Relaxed surfaces of Ni3P2 (C2/m)

Miller indices refer to the conventional cell with roughly a = 7.5 Å, b = 3.5 Å, c = 4.5 Å, beta = 91.6°. A slab's termination, or an adsorbate's site, needn't be the most stable one. Unless it was free, the lattice is the bulk crystal's, which may come from another functional.

A (001) slab (9 Ni and 6 P atoms), relaxed in r2SCAN:
15
Lattice="3.4842 0 0 -1.7421 3.6997 0 0 0 25.5225" pbc="T T F"
P 1.742 0.828 6.935
Ni 0 2.228 7.274
Ni 0 0.016 8.293
Ni 1.742 1.481 9.422
P 0 2.916 9.436
P 1.742 0.651 11.53
Ni 0 2.072 11.527
Ni 1.742 3.596 12.761
Ni 1.742 1.421 13.996
P 0 2.841 13.993
P 1.742 0.576 16.087
Ni 0 2.011 16.101
Ni 1.742 3.477 17.229
Ni 1.742 1.265 18.249
P 0 2.664 18.587

A (101) slab (36 Ni and 24 P atoms), relaxed in r2SCAN:
60
Lattice="6.9685 0 0 0 8.7676 0 0 0 24.8792" pbc="T T F"
P 3.501 6.805 6.737
P 0.011 7.357 7.285
P 3.495 4.722 7.63
Ni 1.471 5.633 7.576
Ni 5.52 5.633 7.584
Ni 2 7.986 7.916
Ni 4.994 7.992 7.919
Ni 1.968 3.278 8.142
Ni 5.015 3.287 8.191
P 0.012 4.173 8.246
P 1.805 1.23 8.804
P 5.185 1.237 8.841
Ni 0.007 8.595 9.327
Ni 3.476 6.213 9.351
Ni 0.016 6.148 9.556
Ni 0.024 2.375 9.679
Ni 3.501 8.717 9.745
Ni 3.471 2.356 9.876
P 1.749 7.414 10.213
P 5.234 7.398 10.199
P 3.478 4.433 10.706
P 0.013 4.375 10.84
Ni 1.65 0.656 11.247
Ni 5.317 0.633 11.31
Ni 1.759 3.145 11.528
Ni 5.223 3.126 11.459
Ni 1.732 5.646 11.584
Ni 5.234 5.605 11.59
P 3.487 1.79 12.09
P 0.001 1.894 12.143
P 5.224 7.607 12.688
P 1.738 7.71 12.741
Ni 3.493 3.855 13.248
Ni 6.96 3.896 13.242
Ni 3.467 6.356 13.304
Ni 0.002 6.375 13.372
Ni 6.877 0.1 13.521
Ni 3.575 0.077 13.584
P 5.212 5.126 13.991
P 1.747 5.068 14.125
P 3.476 2.087 14.618
P 6.96 2.102 14.632
Ni 1.755 7.145 14.955
Ni 1.725 0.783 15.086
Ni 5.202 7.125 15.153
Ni 5.209 3.352 15.275
Ni 5.219 0.905 15.504
Ni 1.749 3.287 15.48
P 0.041 8.264 15.991
P 3.42 8.271 16.027
P 5.213 5.328 16.586
Ni 0.21 6.214 16.64
Ni 3.257 6.223 16.689
Ni 0.232 1.508 16.913
Ni 3.225 1.515 16.915
Ni 6.674 3.868 17.247
P 1.73 4.779 17.201
Ni 3.754 3.868 17.255
P 5.214 2.143 17.547
P 1.725 2.695 18.094

A (201) slab (18 Ni and 12 P atoms), relaxed in r2SCAN:
30
Lattice="3.4842 0 0 -1.7421 5.9193 0 0 0 29.9336" pbc="T T F"
Ni 0 1.119 7.461
P 1.742 4.913 7.583
Ni 0 3.551 7.839
P 1.742 2.171 8.06
Ni 0 5.824 8.872
Ni 1.742 3.809 9.717
P 1.742 1.633 10.423
Ni 0 0.19 10.811
P 0 4.675 10.89
Ni 0 2.56 11.451
Ni 0 5.872 12.781
Ni 1.742 2.323 13.42
P 0 3.748 13.351
P 0 0.873 13.797
Ni 1.742 4.601 14.539
Ni 0 2.53 15.395
P 0 0.339 16.137
Ni 0 4.809 16.514
P 1.742 3.384 16.583
Ni 1.742 1.26 17.153
Ni 1.742 4.572 18.483
P 1.742 2.457 19.043
Ni 0 1.022 19.123
P 0 5.498 19.511
Ni 0 3.323 20.217
Ni 1.742 1.308 21.062
P 0 4.961 21.874
Ni 1.742 3.581 22.095
P 0 2.219 22.35
Ni 0 0.093 22.473
